Relaxed structures from a DFT study of SiI adsorbed on Si-terminated ZrSi2(021) (axes c < a < b)

They can include metastable forms and reference structures, such as a clean host or a free molecule. Learned potentials proposed many of the starting structures, and made any amorphous part.

A slab (ISi37Zr18), relaxed in rev-vdW-DF2 with the first 30 atoms held:
56
Lattice="9.9472 0 0 -3.7619 9.2084 0 0 0 25" pbc="T T F"
Si 2.498 0.55 6
Si 4.559 3.619 6
Si 6.621 6.689 6
Si 7.399 1.712 6.352
Si -0.487 4.781 6.352
Si 1.575 7.851 6.352
Zr 9.669 0.187 7.045
Zr 1.783 3.256 7.045
Zr 3.845 6.326 7.045
Zr 4.782 1.242 7.301
Zr 6.844 4.311 7.301
Zr -1.041 7.381 7.301
Si -0.833 2.787 7.994
Si 1.229 5.856 7.994
Si 3.291 8.926 7.994
Si 2.007 0.879 8.345
Si 4.068 3.949 8.345
Si 6.13 7.018 8.345
Si 5.917 2.707 9.291
Si -1.969 5.777 9.291
Si 0.093 8.846 9.291
Si 8.756 0.8 9.642
Si 0.871 3.869 9.642
Si 2.932 6.939 9.642
Zr 3.141 2.345 10.335
Zr 5.202 5.414 10.335
Zr -2.683 8.484 10.335
Zr 6.14 0.33 10.591
Zr 8.202 3.4 10.591
Zr 0.316 6.469 10.591
Si 0.509 1.89 11.265
Si 2.571 4.955 11.286
Si 4.628 8.023 11.265
Si 5.403 3.052 11.669
Si -2.465 6.106 11.654
Si -0.399 9.181 11.654
Si 7.237 1.82 12.607
Si -0.656 4.881 12.611
Si 1.419 7.969 12.611
Si -3.554 9.069 12.839
Si 2.258 2.97 13.033
Si 4.29 5.995 13.033
Zr -1.256 7.525 13.638
Zr 4.568 1.396 13.661
Zr 6.62 4.452 13.661
Zr -0.401 2.427 13.847
Zr 3.787 8.662 13.848
Zr 1.667 5.562 13.883
Si 1.886 0.924 14.446
Si 6.043 7.113 14.446
Si 3.887 4.071 14.563
Si 6.966 2.002 14.959
Si -0.844 5.006 14.954
Si 1.232 8.097 14.954
Si 9.871 0.051 15.552
I 9.68 0.179 18.038

A slab (ISi37Zr18), relaxed in rev-vdW-DF2 with the first 30 atoms held:
56
Lattice="9.9472 0 0 -3.7619 9.2084 0 0 0 25" pbc="T T F"
Si 2.498 0.55 6
Si 4.559 3.619 6
Si 6.621 6.689 6
Si 7.399 1.712 6.352
Si -0.487 4.781 6.352
Si 1.575 7.851 6.352
Zr 9.669 0.187 7.045
Zr 1.783 3.256 7.045
Zr 3.845 6.326 7.045
Zr 4.782 1.242 7.301
Zr 6.844 4.311 7.301
Zr -1.041 7.381 7.301
Si -0.833 2.787 7.994
Si 1.229 5.856 7.994
Si 3.291 8.926 7.994
Si 2.007 0.879 8.345
Si 4.068 3.949 8.345
Si 6.13 7.018 8.345
Si 5.917 2.707 9.291
Si -1.969 5.777 9.291
Si 0.093 8.846 9.291
Si 8.756 0.8 9.642
Si 0.871 3.869 9.642
Si 2.932 6.939 9.642
Zr 3.141 2.345 10.335
Zr 5.202 5.414 10.335
Zr -2.683 8.484 10.335
Zr 6.14 0.33 10.591
Zr 8.202 3.4 10.591
Zr 0.316 6.469 10.591
Si 0.52 1.878 11.297
Si 2.573 4.951 11.273
Si 4.637 8.023 11.273
Si 5.397 3.065 11.655
Si -2.496 6.122 11.656
Si -0.426 9.195 11.665
Si 7.219 1.837 12.584
Si -0.671 4.9 12.584
Si 1.382 7.981 12.64
Si 2.272 2.967 12.974
Si 4.307 6.016 12.978
Si -3.588 9.052 12.974
Zr 4.561 1.429 13.642
Zr 6.601 4.474 13.648
Zr -1.298 7.516 13.642
Zr -0.423 2.511 13.855
Zr 1.66 5.547 13.86
Zr 3.74 8.643 13.86
Si 1.762 1.043 14.454
Si 3.887 4.107 14.512
Si 5.915 7.126 14.512
Si 7.027 1.96 14.926
Si -0.858 5.032 14.925
Si 1.246 8.072 15.015
Si 3.224 0.064 15.851
I 3.12 0.141 18.319

A slab (ISi37Zr18), relaxed in rev-vdW-DF2 with the first 30 atoms held:
56
Lattice="9.9472 0 0 -3.7619 9.2084 0 0 0 25" pbc="T T F"
Si 2.498 0.55 6
Si 4.559 3.619 6
Si 6.621 6.689 6
Si 7.399 1.712 6.352
Si -0.487 4.781 6.352
Si 1.575 7.851 6.352
Zr 9.669 0.187 7.045
Zr 1.783 3.256 7.045
Zr 3.845 6.326 7.045
Zr 4.782 1.242 7.301
Zr 6.844 4.311 7.301
Zr -1.041 7.381 7.301
Si -0.833 2.787 7.994
Si 1.229 5.856 7.994
Si 3.291 8.926 7.994
Si 2.007 0.879 8.345
Si 4.068 3.949 8.345
Si 6.13 7.018 8.345
Si 5.917 2.707 9.291
Si -1.969 5.777 9.291
Si 0.093 8.846 9.291
Si 8.756 0.8 9.642
Si 0.871 3.869 9.642
Si 2.932 6.939 9.642
Zr 3.141 2.345 10.335
Zr 5.202 5.414 10.335
Zr -2.683 8.484 10.335
Zr 6.14 0.33 10.591
Zr 8.202 3.4 10.591
Zr 0.316 6.469 10.591
Si 0.503 1.873 11.267
Si 2.564 4.961 11.269
Si 4.649 8.026 11.287
Si 5.434 3.033 11.641
Si -2.477 6.133 11.669
Si -0.424 9.176 11.653
Si 7.243 1.812 12.583
Si -0.661 4.907 12.615
Si 1.414 7.953 12.582
Si 2.216 2.908 12.988
Si 4.308 6.026 12.97
Si -3.536 9.095 12.989
Zr 4.568 1.354 13.622
Zr 6.642 4.451 13.631
Zr -1.245 7.545 13.667
Zr 3.728 8.634 13.848
Zr -0.396 2.478 13.864
Zr 1.675 5.563 13.883
Si 3.994 3.976 14.298
Si 1.837 1.007 14.531
Si 5.937 7.156 14.498
Si 7.033 1.956 14.924
Si 1.222 8.109 14.921
Si -0.86 5.006 14.999
Si 7.338 6.184 16.018
I 2.943 4.745 16.518
